Relaxed point defects in MgIn4ON4 (Pmc21)

Each is one defect in a periodic cell, named by the atoms that it adds and removes. Nearby atoms may have rearranged, and its site needn't be the most stable one. Unless it was free, the lattice is the bulk crystal's, which may come from another functional.

One interstitial O atom (In64Mg16N64O17, charge -2), loosely relaxed in r2SCAN+rVV10:
161
Lattice="-7.0049 0 5.6076 7.0049 0 5.6076 0 30.1519 0" pbc="T T T"
In 0 14.041 0.016
In 0 20.271 0.061
In 0 26.452 0.099
O -0.064 1.684 1.98
N -1.751 4.741 1.964
N 1.794 4.708 1.987
N 0.015 7.838 2.095
N -1.751 10.952 2.126
N 1.735 10.986 2.124
O -1.751 29.169 2.093
N -0.008 14.075 2.169
N -1.751 17.18 2.195
N 1.752 17.173 2.196
N 0.005 20.274 2.214
N -1.75 23.348 2.219
N 1.757 23.381 2.225
N -0.011 26.446 2.224
O 1.673 29.161 2.172
In 0.006 3.74 2.689
In -1.751 6.745 2.715
In 1.786 6.734 2.698
Mg -1.752 0.905 2.757
In 0.005 9.864 2.762
In -1.751 12.978 2.805
In 1.745 13.002 2.807
In -3.498 16.108 2.838
In -0.003 16.108 2.838
In 3.504 16.107 2.837
Mg 1.548 0.876 2.929
In -1.75 19.225 2.857
In 1.754 19.218 2.858
In -3.51 22.332 2.869
In 0.009 22.332 2.869
In 3.506 22.339 2.869
In -1.751 25.423 2.855
In 1.758 25.473 2.858
Mg -3.466 28.385 2.87
Mg -0.036 28.385 2.87
Mg 3.491 28.524 2.85
O -1.751 0.794 4.742
O 5.252 0.913 4.816
N -3.519 3.673 4.799
N 0.016 3.673 4.797
N 3.519 3.664 4.794
N -5.264 6.792 4.851
N -1.751 6.755 4.859
N 1.762 6.792 4.851
N 5.253 6.851 4.899
N -3.502 9.893 4.912
N -0.001 9.893 4.912
N 3.496 9.909 4.916
O -5.149 0.91 4.961
O 1.646 0.911 4.961
N -5.251 13.008 4.959
N -1.751 12.997 4.959
N 1.75 13.009 4.959
N 5.254 13.003 4.961
N -3.5 16.107 4.992
N -0.001 16.107 4.991
N 3.504 16.106 4.991
N -5.254 19.208 5.012
N -1.75 19.212 5.012
N 1.754 19.209 5.012
N 5.255 19.21 5.012
N -3.506 22.312 5.025
N 0.005 22.312 5.025
N 3.506 22.315 5.023
N -5.258 25.416 5.016
N -1.751 25.403 5.018
N 1.756 25.416 5.016
N 5.254 25.428 5.011
O -3.504 28.398 4.967
O 0.002 28.399 4.967
O 3.49 28.464 4.964
In -5.268 4.676 5.427
In 1.767 4.675 5.425
In 5.253 4.718 5.399
Mg 3.47 1.738 5.475
In -3.492 7.789 5.51
In -0.01 7.789 5.51
In -1.751 4.607 5.576
In 3.486 7.825 5.552
In -5.245 10.93 5.58
In -1.751 10.916 5.581
In 1.743 10.93 5.58
In 5.254 10.925 5.58
In -3.499 14.041 5.622
In -0.003 14.042 5.622
In 3.503 14.041 5.623
In -5.254 17.154 5.65
In -1.751 17.159 5.649
In 1.752 17.154 5.649
In 5.254 17.157 5.649
Mg -1.752 29.236 5.649
Mg -3.33 1.801 5.732
Mg -0.174 1.801 5.726
In -3.504 20.268 5.669
In 0.003 20.268 5.669
In 3.505 20.271 5.668
In -5.257 23.379 5.681
In -1.75 23.367 5.684
In 1.757 23.379 5.681
In 5.255 23.387 5.676
In -3.504 26.412 5.732
In 0.002 26.412 5.732
In 3.503 26.452 5.707
Mg -5.23 29.284 5.74
Mg 1.728 29.284 5.739
Mg 5.254 29.291 5.652
O -1.749 2.532 6.866
O 3.565 1.684 7.59
N 1.708 4.706 7.593
N -1.75 4.965 7.716
N 3.487 7.838 7.704
N -3.533 7.911 7.661
N 0.031 7.911 7.661
N -1.751 10.972 7.737
N 1.767 10.986 7.731
O -1.751 29.255 7.691
O -3.799 1.528 7.843
N -3.502 14.074 7.776
N 0.001 14.074 7.775
N 3.511 14.075 7.776
N -1.75 17.177 7.803
N 1.752 17.173 7.803
N -3.501 20.279 7.822
N 0 20.279 7.822
N 3.5 20.274 7.821
N -1.75 23.39 7.835
N 1.747 23.382 7.833
N 3.515 26.445 7.832
O 1.831 29.16 7.777
O 0.289 1.521 7.86
N -3.503 26.524 7.856
N 0.001 26.525 7.856
In -3.408 3.638 8.239
In -0.093 3.638 8.241
Mg -1.744 1.051 8.278
In 3.497 3.74 8.299
In 1.716 6.733 8.305
In -1.751 6.915 8.356
In -3.521 9.905 8.37
In 0.018 9.904 8.37
In 3.498 9.864 8.369
In -1.751 12.994 8.415
In 1.758 13.002 8.414
In 0 16.107 8.445
Mg 1.954 0.874 8.539
In -1.75 19.222 8.465
In 1.75 19.218 8.465
In -0.002 22.339 8.477
In -1.751 25.487 8.464
In 1.745 25.473 8.465
Mg 0.012 28.525 8.458
N -0.016 3.666 10.404
N 0.007 9.909 10.524
N 0 16.106 10.599
N -0.002 22.315 10.631
O 0.013 28.464 10.572
Mg 0.034 1.738 11.081
In 0.016 7.825 11.159

One interstitial O atom (In64Mg16N64O17, charge -1, atomic moments summing to 0.8 μB), relaxed in r2SCAN+rVV10:
161
Lattice="-7.0049 0 5.6076 7.0049 0 5.6076 0 30.1519 0" pbc="T T T"
In 0 20.268 0.024
In 0.001 26.433 0.076
N -1.751 4.741 2.021
N 1.781 4.713 2.032
O -0.056 1.687 2.058
N 0.011 7.838 2.106
N -1.751 10.95 2.123
N 1.74 10.969 2.121
N -0.005 14.066 2.149
O -1.751 29.201 2.143
N -1.751 17.172 2.167
N 1.752 17.166 2.168
N 0.004 20.269 2.177
N -1.75 23.349 2.182
N 1.756 23.379 2.187
N -0.01 26.453 2.201
O 1.686 29.172 2.181
In 0.004 3.739 2.743
In 1.77 6.747 2.727
In -1.751 6.762 2.736
In 0.001 9.877 2.766
In -1.751 12.989 2.792
In 1.747 13.003 2.792
In -3.5 16.108 2.813
In -0.002 16.109 2.813
In 3.504 16.107 2.813
In -1.751 19.222 2.824
In 1.754 19.216 2.824
In -3.509 22.326 2.829
In 0.008 22.326 2.83
In 3.505 22.332 2.829
In -1.751 25.417 2.825
In 1.759 25.462 2.825
Mg -1.751 0.91 2.852
Mg -3.473 28.377 2.87
Mg -0.028 28.377 2.87
Mg 3.497 28.494 2.859
Mg 1.583 0.861 2.953
O -1.751 0.869 4.881
O 5.254 0.922 4.878
N -3.518 3.683 4.853
N 0.017 3.683 4.853
N 3.514 3.655 4.861
N -5.264 6.788 4.879
N -1.751 6.774 4.885
N 1.762 6.788 4.878
N 5.254 6.814 4.906
N -3.504 9.891 4.917
N 0.001 9.891 4.917
N 3.501 9.894 4.917
N -5.253 12.999 4.945
N -1.751 12.992 4.946
N 1.751 12.999 4.945
N 5.254 12.995 4.945
O -5.168 0.919 4.99
O 1.666 0.919 4.99
N -3.501 16.101 4.966
N 0 16.101 4.966
N 3.504 16.101 4.966
N -5.254 19.204 4.978
N -1.751 19.207 4.978
N 1.753 19.204 4.978
N 5.254 19.206 4.978
N -3.505 22.311 4.985
N 0.004 22.311 4.985
N 3.504 22.312 4.983
N -5.255 25.418 4.984
N -1.751 25.406 4.987
N 1.754 25.418 4.984
N 5.254 25.424 4.981
O -3.497 28.422 4.967
O -0.005 28.422 4.967
O 3.494 28.47 4.971
In -5.267 4.691 5.476
In -1.751 4.661 5.544
In 1.766 4.691 5.476
In 5.254 4.701 5.464
In -3.5 7.81 5.523
In -0.002 7.81 5.523
Mg 3.477 1.727 5.554
In 3.49 7.829 5.564
In -5.251 10.938 5.576
In -1.751 10.929 5.577
In 1.749 10.938 5.576
In 5.254 10.934 5.578
In -3.501 14.046 5.603
In -0.002 14.046 5.603
In 3.504 14.046 5.604
In -5.254 17.155 5.622
In -1.751 17.159 5.621
In 1.752 17.156 5.622
In 5.254 17.158 5.622
In -3.504 20.266 5.632
In 0.002 20.266 5.631
In 3.503 20.268 5.632
In -5.256 23.372 5.643
In -1.751 23.361 5.646
In 1.755 23.372 5.643
In 5.254 23.376 5.639
In -3.501 26.406 5.703
In 0 26.406 5.703
In 3.503 26.433 5.683
Mg -1.751 29.239 5.684
Mg -5.23 29.265 5.745
Mg 1.729 29.265 5.745
Mg 5.254 29.278 5.687
Mg -3.393 1.809 5.754
Mg -0.108 1.809 5.754
O -1.752 2.698 7
N 1.723 4.714 7.64
O 3.56 1.687 7.665
N -1.75 4.909 7.733
N 3.491 7.838 7.714
N -3.525 7.879 7.68
N 0.022 7.879 7.681
N -1.751 10.958 7.732
N 1.762 10.969 7.729
O -1.75 29.273 7.728
O 0.256 1.539 7.85
N -3.502 14.064 7.757
N 0 14.064 7.757
N 3.508 14.066 7.757
N -1.751 17.169 7.775
N 1.752 17.166 7.775
N -3.501 20.273 7.784
N 0 20.273 7.785
N 3.499 20.269 7.784
N -1.751 23.385 7.797
N 1.748 23.379 7.795
N -3.5 26.521 7.828
N -0.001 26.521 7.828
N 3.514 26.453 7.808
O 1.817 29.172 7.789
O -3.757 1.538 7.851
In -3.47 3.645 8.325
In -0.031 3.646 8.325
In 1.732 6.747 8.335
Mg -1.751 1.033 8.373
In 3.5 3.739 8.35
In -1.751 6.927 8.384
In -3.516 9.905 8.372
In 0.014 9.905 8.372
In 3.501 9.877 8.373
In -1.751 12.997 8.399
In 1.756 13.003 8.4
In 0 16.107 8.42
In -1.751 19.219 8.432
In 1.75 19.216 8.432
In -0.001 22.332 8.437
In -1.751 25.471 8.433
In 1.745 25.461 8.433
Mg 0.007 28.494 8.466
Mg 1.92 0.861 8.56
N -0.011 3.655 10.468
N 0.001 9.894 10.525
N -0.001 16.101 10.574
N -0.001 22.312 10.591
O 0.01 28.47 10.578
Mg 0.026 1.727 11.161
In 0.013 7.83 11.171
In -0.001 14.046 11.211

One interstitial N atom (In64Mg16N65O16, charge +1, atomic moments summing to 1.4 μB), loosely relaxed in r2SCAN+rVV10:
161
Lattice="-7.0049 0 5.6076 7.0049 0 5.6076 0 30.1519 0" pbc="T T T"
In 0.018 26.352 0.038
Mg 0.034 1.696 0.107
N -1.708 4.755 2.106
N -1.769 10.961 2.136
N 1.737 10.96 2.136
N -0.01 14.061 2.121
N -1.752 17.163 2.112
N 1.749 17.164 2.112
N 0.008 20.264 2.11
N -1.736 23.36 2.118
N 1.768 23.361 2.116
O 0.021 1.683 2.198
N 1.762 4.742 2.179
N -0.016 7.857 2.164
N 0.023 26.469 2.156
O -1.728 29.216 2.177
O 1.769 29.22 2.156
In 3.522 3.707 2.828
In -1.762 6.804 2.812
In 1.747 6.839 2.82
In -0.017 9.933 2.797
In 3.488 9.926 2.795
In -1.763 13.025 2.778
In 1.742 13.024 2.777
In -0.001 16.118 2.767
In -1.742 19.212 2.763
In 1.759 19.213 2.763
In 0.016 22.31 2.761
In -1.731 25.415 2.765
In 1.777 25.415 2.765
Mg -1.727 0.875 2.941
In -0.005 3.727 2.862
Mg -3.477 28.379 2.866
Mg 0.026 28.371 2.856
Mg 3.528 28.391 2.853
Mg 1.749 0.86 2.974
N -3.827 3.976 4.625
N -5.308 6.873 4.948
N -3.513 9.894 4.948
N -0.018 9.915 4.945
N 3.486 9.897 4.948
N -5.261 13.003 4.929
N -1.762 13.004 4.929
N 1.742 13.004 4.928
N 5.24 13.013 4.928
N -3.504 16.105 4.918
N -0.001 16.102 4.918
N 3.5 16.107 4.918
N -5.247 19.203 4.913
N -1.743 19.203 4.913
N 1.758 19.203 4.913
N 5.262 19.202 4.913
N -3.486 22.3 4.914
N 0.016 22.303 4.913
N 3.52 22.297 4.913
N -5.23 25.403 4.922
N -1.731 25.403 4.922
N 1.784 25.393 4.92
N 5.271 25.399 4.921
O 0.053 28.411 4.945
O -1.706 0.828 4.999
O -5.212 0.878 5.018
O 1.758 0.882 5.009
O 5.3 0.886 5.011
N 0.024 3.621 4.981
N 3.5 3.633 5
N -1.763 6.779 4.97
N 1.73 6.812 4.959
N 5.237 6.815 4.982
O -3.477 28.449 4.968
O 3.53 28.45 4.954
In 1.758 4.744 5.515
In 5.235 4.745 5.533
Mg 3.526 1.671 5.633
N -3.16 3.381 5.563
In -3.517 7.864 5.605
In -0.013 7.895 5.601
In 3.48 7.872 5.623
In 6.958 7.931 5.621
In -5.261 10.975 5.593
In -1.771 10.977 5.595
In 1.74 10.976 5.593
In 5.226 10.988 5.593
In -3.512 14.071 5.577
In -0.01 14.068 5.577
In 3.489 14.074 5.578
In -5.255 17.162 5.57
In -1.752 17.162 5.57
In 1.749 17.163 5.57
In 5.254 17.161 5.57
In -3.495 20.252 5.568
In 0.007 20.254 5.567
In 3.51 20.25 5.568
In -5.237 23.336 5.575
In -1.736 23.337 5.576
In 1.771 23.332 5.577
In 5.268 23.336 5.577
In 0.032 26.343 5.645
In 3.526 26.371 5.645
Mg 0.017 1.691 5.701
In -5.501 4.908 5.677
In -3.481 26.362 5.651
Mg -1.679 29.125 5.71
Mg -5.263 29.151 5.711
Mg 1.779 29.183 5.731
Mg 5.28 29.184 5.729
In -1.506 4.832 5.751
Mg -3.447 1.387 5.856
N 1.691 4.781 7.675
N -1.77 10.967 7.745
N 1.743 10.961 7.744
N -3.514 14.066 7.727
N -0.008 14.062 7.728
N 3.493 14.065 7.728
N -1.752 17.163 7.72
N 1.75 17.164 7.72
N -3.494 20.261 7.718
N 0.008 20.263 7.718
N 3.511 20.26 7.718
N -1.736 23.362 7.724
N 1.768 23.359 7.725
O 0.031 1.692 7.809
O 3.531 1.688 7.771
N 3.492 7.846 7.775
N -3.512 7.858 7.753
N -0.02 7.874 7.751
N -3.479 26.481 7.77
N 0.025 26.47 7.763
N 3.525 26.478 7.766
O -1.714 29.219 7.764
O 1.78 29.225 7.791
O -3.474 1.606 7.904
N -1.712 4.764 7.872
In 3.486 3.779 8.097
In 1.724 6.827 8.401
In -1.762 6.856 8.449
In -0.014 9.939 8.4
In 3.49 9.92 8.407
In -1.763 13.029 8.386
In 1.743 13.024 8.386
In -3.505 16.121 8.375
In -0.001 16.118 8.375
In 3.501 16.121 8.375
In -1.742 19.212 8.37
In 1.759 19.213 8.37
In -3.486 22.307 8.369
In 0.015 22.309 8.369
In 3.519 22.306 8.37
In -1.729 25.417 8.373
In 1.777 25.414 8.373
In 0.046 3.726 8.513
Mg 0.03 28.372 8.465
Mg -1.694 0.859 8.584
Mg 1.786 0.886 8.554
N -0.023 9.938 10.549
N 0 16.102 10.526
N 0.015 22.303 10.521
N -0.025 3.628 10.633
O 0.012 28.427 10.553
In -0.008 14.068 11.185
In 0.007 20.254 11.175

One interstitial N atom (In64Mg16N65O16, charge -1), loosely relaxed in r2SCAN+rVV10:
161
Lattice="-7.0049 0 5.6076 7.0049 0 5.6076 0 30.1519 0" pbc="T T T"
In 0.003 26.382 0.04
O 1.613 29.198 2.032
O -0.032 1.731 2.085
N -1.754 4.74 2.07
N 1.76 4.77 2.075
N 0.007 7.854 2.102
N -1.74 10.961 2.122
N 1.76 10.961 2.122
N 0.012 14.064 2.139
N 1.764 17.168 2.15
O -1.756 29.19 2.112
N -1.735 17.168 2.151
N 0.013 20.279 2.155
N -1.753 23.355 2.156
N 1.768 23.393 2.162
N -0.014 26.434 2.159
In -1.745 6.782 2.745
Mg -1.764 0.91 2.761
In 0.012 3.765 2.787
In 1.764 6.795 2.757
In 0.009 9.889 2.767
In -1.739 12.999 2.784
In 1.763 12.999 2.784
In -3.489 16.112 2.798
In 0.014 16.107 2.798
In -1.736 19.219 2.804
In 1.759 19.219 2.805
In -3.498 22.31 2.805
In 0.014 22.343 2.803
In -1.766 25.428 2.794
In 1.779 25.487 2.786
Mg -3.501 28.411 2.819
Mg -0.035 28.364 2.805
Mg 1.585 0.843 2.906
O 3.495 0.758 3.179
O -5.248 0.899 4.809
O -1.749 0.896 4.804
N -3.493 3.642 4.897
N 3.509 3.625 4.872
N -0.007 3.681 4.91
N -5.237 6.792 4.895
N -1.746 6.793 4.896
N 1.764 6.773 4.909
N 5.261 6.774 4.909
N -3.49 9.898 4.919
N 0.014 9.886 4.92
N 3.515 9.89 4.921
N -5.241 12.995 4.938
N -1.738 12.995 4.937
N 1.765 12.994 4.938
N 5.266 12.994 4.938
N 1.766 25.413 4.941
N 5.241 25.413 4.94
O -0.002 28.392 4.887
O -3.502 28.457 4.914
O 1.58 0.885 4.988
O 5.432 0.888 4.986
N -3.489 16.1 4.952
N 0.014 16.098 4.951
N 3.516 16.1 4.951
N -5.249 19.203 4.957
N -1.739 19.203 4.958
N 1.756 19.203 4.958
N 5.265 19.203 4.958
N -3.498 22.299 4.96
N 0.004 22.318 4.959
N 3.507 22.3 4.958
N -5.229 25.411 4.955
N -1.773 25.413 4.955
O 3.503 28.496 4.964
Mg 3.505 1.61 5.305
Mg -3.499 1.672 5.499
In -5.229 4.71 5.527
In -1.758 4.711 5.528
In 1.774 4.673 5.517
In 5.245 4.674 5.517
Mg -6.923 1.76 5.612
Mg -0.075 1.76 5.619
In -3.492 7.833 5.554
In 0.012 7.816 5.556
In 3.513 7.821 5.555
In -5.243 10.936 5.577
In -1.736 10.936 5.577
In 1.763 10.934 5.577
In 5.267 10.934 5.577
In -3.489 14.046 5.593
In 0.013 14.045 5.593
In 3.515 14.046 5.593
In -5.242 17.156 5.604
In -1.736 17.156 5.605
In 1.763 17.156 5.605
In 5.268 17.156 5.605
In -6.997 20.273 5.609
In -3.494 20.258 5.611
In 0.009 20.273 5.61
In 3.511 20.26 5.61
In -5.243 23.366 5.619
In -1.754 23.367 5.618
In 1.763 23.371 5.611
In 5.25 23.372 5.612
In 0 26.383 5.649
In 3.504 26.448 5.64
Mg -5.281 29.247 5.622
Mg -1.724 29.25 5.622
In -3.502 26.447 5.687
Mg 1.708 29.223 5.684
Mg 5.301 29.225 5.678
N -3.458 1.668 7.591
O 3.508 1.674 7.645
O -1.611 29.196 7.642
O 0.048 1.731 7.69
N 1.768 4.741 7.678
N -1.739 4.776 7.683
N -3.493 7.864 7.709
N 0.015 7.856 7.71
N 3.513 7.856 7.707
N -1.737 10.961 7.73
N 1.764 10.962 7.73
N -3.49 14.064 7.747
N 0.013 14.063 7.746
N 3.515 14.067 7.747
O 1.76 29.19 7.724
N -1.737 17.168 7.758
N 1.762 17.168 7.758
N -3.494 20.269 7.763
N 0.005 20.279 7.764
N 3.511 20.256 7.761
N -1.759 23.394 7.769
N 1.762 23.354 7.762
N 0.019 26.435 7.768
N 3.504 26.475 7.769
N -3.502 26.617 7.815
In -3.489 3.694 8.335
Mg 1.773 0.912 8.371
In 3.509 3.703 8.363
In 0.003 3.764 8.396
In -1.742 6.799 8.364
In 1.766 6.781 8.351
In -3.491 9.897 8.376
In 0.015 9.89 8.376
In 3.514 9.89 8.374
In -1.738 12.999 8.393
In 1.765 13 8.392
In -3.489 16.109 8.405
In 0.013 16.107 8.405
In -1.742 19.219 8.412
In 1.754 19.219 8.411
In -3.497 22.329 8.412
In -0.005 22.343 8.411
In 1.77 25.427 8.401
In -1.775 25.49 8.392
Mg 0.038 28.367 8.413
Mg -3.5 28.672 8.41
Mg -1.591 0.855 8.495
N 0.022 3.682 10.52
N 0.012 9.886 10.529
O 0.007 28.393 10.496
N 0.013 16.098 10.558
N 0.004 22.318 10.567
In 0.01 7.815 11.162
In 0.012 14.046 11.201

One interstitial N atom (In64Mg16N65O16, charge +2, atomic moments summing to 0.7 μB), loosely relaxed in r2SCAN+rVV10:
161
Lattice="-7.0049 0 5.6076 7.0049 0 5.6076 0 30.1519 0" pbc="T T T"
In 0.015 20.221 0.024
In 0.062 26.454 0.122
O -0.014 1.736 2.082
N -1.759 4.761 2.054
N 1.753 4.757 2.054
N 0 7.855 2.059
N -1.748 10.955 2.077
N 1.753 10.954 2.077
N 0.005 14.054 2.101
N 1.76 17.15 2.135
N -1.746 17.15 2.135
O -1.721 29.272 2.125
N 0.011 20.233 2.172
N -1.737 23.319 2.209
N 1.75 23.353 2.215
N 0.039 26.526 2.244
O 1.752 29.288 2.188
In -1.754 6.82 2.717
In 1.753 6.819 2.716
In 0.002 9.898 2.724
In -1.746 12.993 2.745
In 1.755 12.992 2.745
In -1.685 25.371 2.737
In -0.006 3.813 2.778
In 0.007 16.086 2.775
In -1.749 19.172 2.814
In 1.765 19.17 2.818
In 3.51 22.274 2.844
Mg -1.742 0.981 2.868
Mg 1.716 1.026 2.851
In 0.002 22.236 2.855
In -3.496 22.275 2.872
Mg -0.003 28.472 2.895
In 1.559 25.298 3.002
Mg 3.507 28.763 2.982
O -3.507 28.589 4.819
O -5.263 0.947 4.927
O -1.742 0.94 4.929
O 1.752 0.923 4.898
O 5.253 0.931 4.903
N -3.502 3.682 4.896
N 0.003 3.686 4.895
N 3.502 3.672 4.9
N -5.253 6.796 4.866
N -1.751 6.796 4.865
N 1.753 6.796 4.864
N 5.251 6.796 4.864
N -3.501 9.894 4.875
N 0.002 9.892 4.875
N 3.504 9.895 4.874
N -5.25 12.991 4.896
N -1.747 12.991 4.896
N 1.754 12.992 4.896
N 5.258 12.992 4.896
N -3.496 16.091 4.927
N 0.005 16.095 4.927
N 3.51 16.093 4.926
N -5.28 25.403 4.945
N -1.701 25.388 4.921
N -5.241 19.196 4.965
N -1.749 19.197 4.964
N 1.758 19.197 4.968
N 5.263 19.199 4.969
N -3.497 22.312 5.02
N 0.001 22.3 5.004
N 3.509 22.299 4.991
In -3.488 26.491 4.968
O -0.031 28.459 4.994
O 3.505 28.465 5.007
N 1.743 25.425 5.123
N 5.271 25.419 5.137
In -5.253 4.738 5.506
In -1.752 4.739 5.506
In 1.754 4.74 5.506
In 5.249 4.74 5.506
In -3.502 7.844 5.514
In 0.001 7.841 5.514
In 3.502 7.845 5.515
In -5.253 10.939 5.533
In -1.749 10.939 5.533
In 1.752 10.94 5.533
In 5.256 10.94 5.533
Mg -3.501 1.782 5.599
Mg 0.002 1.787 5.603
Mg 3.501 1.768 5.603
In -3.498 14.034 5.558
In 0.003 14.037 5.557
In 3.506 14.035 5.557
In -5.245 17.128 5.592
In -1.747 17.129 5.592
In 1.758 17.127 5.592
In 5.261 17.129 5.592
In -3.495 20.23 5.636
In 0.002 20.219 5.632
In 3.509 20.222 5.635
In 1.759 23.296 5.679
In 5.261 23.285 5.684
In -5.242 23.357 5.661
In -1.747 23.352 5.655
In -0.059 26.442 5.742
Mg -5.233 29.297 5.709
Mg -1.775 29.29 5.722
Mg 1.707 29.288 5.706
Mg 5.298 29.293 5.705
In 3.506 26.438 5.777
N -3.312 27.009 7.182
O -3.503 1.702 7.705
O 0.019 1.742 7.689
O 3.503 1.695 7.703
N -1.754 4.757 7.662
N 1.76 4.763 7.661
N -3.502 7.859 7.666
N 0.001 7.855 7.666
N 3.503 7.861 7.666
N -1.748 10.954 7.685
N 1.752 10.955 7.685
N -3.498 14.05 7.709
N 0.004 14.054 7.709
N 3.507 14.05 7.709
N 1.76 17.148 7.742
N -1.747 17.151 7.742
O 1.722 29.271 7.732
N 0.008 20.229 7.78
N -3.495 20.256 7.784
N 3.51 20.259 7.785
N -1.729 23.334 7.815
N 1.755 23.328 7.816
O -1.74 29.309 7.807
N -0.035 26.511 7.866
N 3.51 26.512 7.986
N -3.493 26.252 8.127
In -1.752 6.82 8.324
In 1.755 6.821 8.325
In -3.5 9.902 8.332
In 0.002 9.899 8.332
In 3.505 9.903 8.332
In -3.503 3.797 8.389
In 0.007 3.816 8.386
In 3.502 3.786 8.384
In -1.746 12.992 8.353
In 1.755 12.993 8.352
In -3.495 16.081 8.383
In 0.007 16.086 8.383
In 3.51 16.081 8.383
In -1.749 19.171 8.426
In 1.766 19.169 8.422
In 1.701 25.376 8.359
Mg 3.503 28.574 8.366
Mg -1.712 1.038 8.465
Mg 1.742 0.982 8.474
In 0.02 22.231 8.459
Mg 0.004 28.469 8.499
In -1.549 25.265 8.627
N -0.003 3.689 10.502
N 0.002 9.892 10.483
N 0.007 16.095 10.534
N 0.019 22.304 10.609
O 0.029 28.467 10.595
In -0.001 7.841 11.122
Mg -0.002 1.791 11.211
In 0.004 14.037 11.165

One interstitial Mg atom (In64Mg17N64O16, charge +2), loosely relaxed in r2SCAN+rVV10:
161
Lattice="-7.0049 0 5.6076 7.0049 0 5.6076 0 30.1519 0" pbc="T T T"
Mg -0.005 1.797 0.023
In 0.026 26.331 0.243
N 0.005 7.842 2.045
O -0.03 1.722 2.104
N 1.756 4.725 2.055
N -1.753 4.756 2.054
N -1.752 10.944 2.05
N 1.753 10.95 2.051
N -0.003 14.054 2.069
N -1.751 17.177 2.097
N 1.746 17.152 2.095
N 0.004 20.287 2.142
O 1.579 29.287 2.112
N -1.752 23.421 2.191
N 1.781 23.423 2.216
N 0.007 26.508 2.339
O -1.753 29.262 2.271
In -1.752 6.827 2.71
In 1.755 6.809 2.707
In 0.002 9.898 2.702
In -1.751 12.987 2.715
In 1.751 12.993 2.715
In -0.006 16.086 2.737
Mg 3.262 28.571 2.712
In -0.009 3.81 2.794
In -1.751 19.202 2.777
In 1.739 19.168 2.775
In 0.009 22.316 2.794
Mg -1.753 1.001 2.925
Mg 1.692 1.006 2.864
In 3.456 22.229 2.853
In 1.791 25.454 2.93
In -1.753 25.427 2.951
Mg -3.449 28.446 2.982
Mg -0.056 28.446 2.982
O -5.288 0.882 4.91
O 1.783 0.883 4.911
N -3.507 3.628 4.913
N 0.002 3.629 4.913
N 3.502 3.667 4.895
N -5.252 6.775 4.856
N -1.753 6.763 4.86
N 1.747 6.774 4.856
N 5.252 6.784 4.853
N -3.503 9.881 4.853
N -0.002 9.882 4.852
N 3.499 9.883 4.852
N -5.254 12.992 4.867
N -1.752 12.991 4.866
N 1.751 12.992 4.866
N 5.253 12.988 4.866
N -3.503 16.101 4.888
N 0 16.101 4.888
N 3.507 16.099 4.889
N -5.265 19.206 4.925
N -1.752 19.208 4.927
N 1.762 19.206 4.925
N 5.253 19.218 4.922
N -3.522 22.298 4.946
N 0.018 22.298 4.946
N 5.252 25.537 4.934
O 3.673 28.376 4.884
O -1.752 0.877 4.982
O 5.252 0.925 4.987
N 3.502 22.344 5.003
N -5.236 25.436 5.082
N -1.752 25.396 5.119
N 1.731 25.436 5.082
O -3.535 28.459 5.098
O 0.03 28.459 5.097
In -5.252 4.73 5.505
In -1.753 4.713 5.51
In 1.747 4.73 5.505
In 5.252 4.741 5.503
In -3.501 7.838 5.501
In -0.004 7.838 5.5
In 3.499 7.84 5.5
In -5.254 10.939 5.507
In -1.752 10.938 5.507
In 1.749 10.939 5.507
In 5.253 10.936 5.506
In -3.503 14.037 5.526
In 0 14.037 5.525
In 3.504 14.036 5.525
Mg -3.514 1.732 5.632
Mg 0.009 1.732 5.632
Mg 3.505 1.797 5.631
In -5.257 17.13 5.553
In -1.751 17.132 5.553
In 1.755 17.13 5.552
In 5.254 17.14 5.553
In -3.511 20.221 5.589
In 0.007 20.221 5.589
In 3.506 20.237 5.603
In 7 20.237 5.603
In -1.752 23.255 5.603
In 5.253 23.378 5.647
In -5.231 23.333 5.672
In 1.727 23.333 5.672
Mg -5.359 29.246 5.676
Mg 1.855 29.245 5.675
In -3.495 26.402 5.803
In -0.01 26.402 5.804
Mg -1.752 29.248 5.786
In 3.474 26.332 5.851
Mg 5.253 29.355 5.88
O -3.504 1.608 7.729
O -0.001 1.609 7.729
O 3.53 1.721 7.712
N -1.753 4.714 7.664
N 1.744 4.725 7.662
N -3.5 7.838 7.653
N -0.004 7.838 7.652
N 3.495 7.842 7.653
N -1.752 10.947 7.658
N 1.748 10.95 7.658
N -3.502 14.055 7.677
N -0.001 14.055 7.676
N 3.505 14.054 7.677
N -1.751 17.16 7.704
N 1.756 17.152 7.702
N -3.517 20.241 7.74
N 0.015 20.242 7.74
N 3.498 20.287 7.75
O 1.921 29.287 7.719
N -1.752 23.185 7.756
N 1.72 23.423 7.823
N 3.492 26.508 7.947
O -1.753 29.118 7.945
N -3.395 26.555 7.974
N -0.111 26.556 7.974
In -1.753 6.802 8.313
In 1.745 6.809 8.315
In -3.503 9.895 8.31
In -0.002 9.895 8.309
In 3.498 9.898 8.309
In -1.751 12.99 8.323
In 1.751 12.993 8.323
In -3.502 16.087 8.345
In 0 16.087 8.346
In 3.509 16.086 8.345
In -1.753 25.144 8.336
Mg 0.239 28.571 8.322
In -3.503 3.762 8.386
In -0.002 3.761 8.387
In 3.509 3.81 8.401
In -1.751 19.182 8.378
In 1.763 19.168 8.382
In 3.492 22.316 8.402
Mg 1.807 1.006 8.471
In 0.045 22.229 8.461
In 1.708 25.454 8.538
Mg -1.752 0.93 8.555
Mg -1.753 27.491 9.383
N -0.002 3.668 10.502
N 0.001 9.883 10.46
N -0.004 16.099 10.497
O -0.175 28.376 10.491
N -0.001 22.344 10.611
In 0.001 7.84 11.107
In -0.002 14.036 11.133
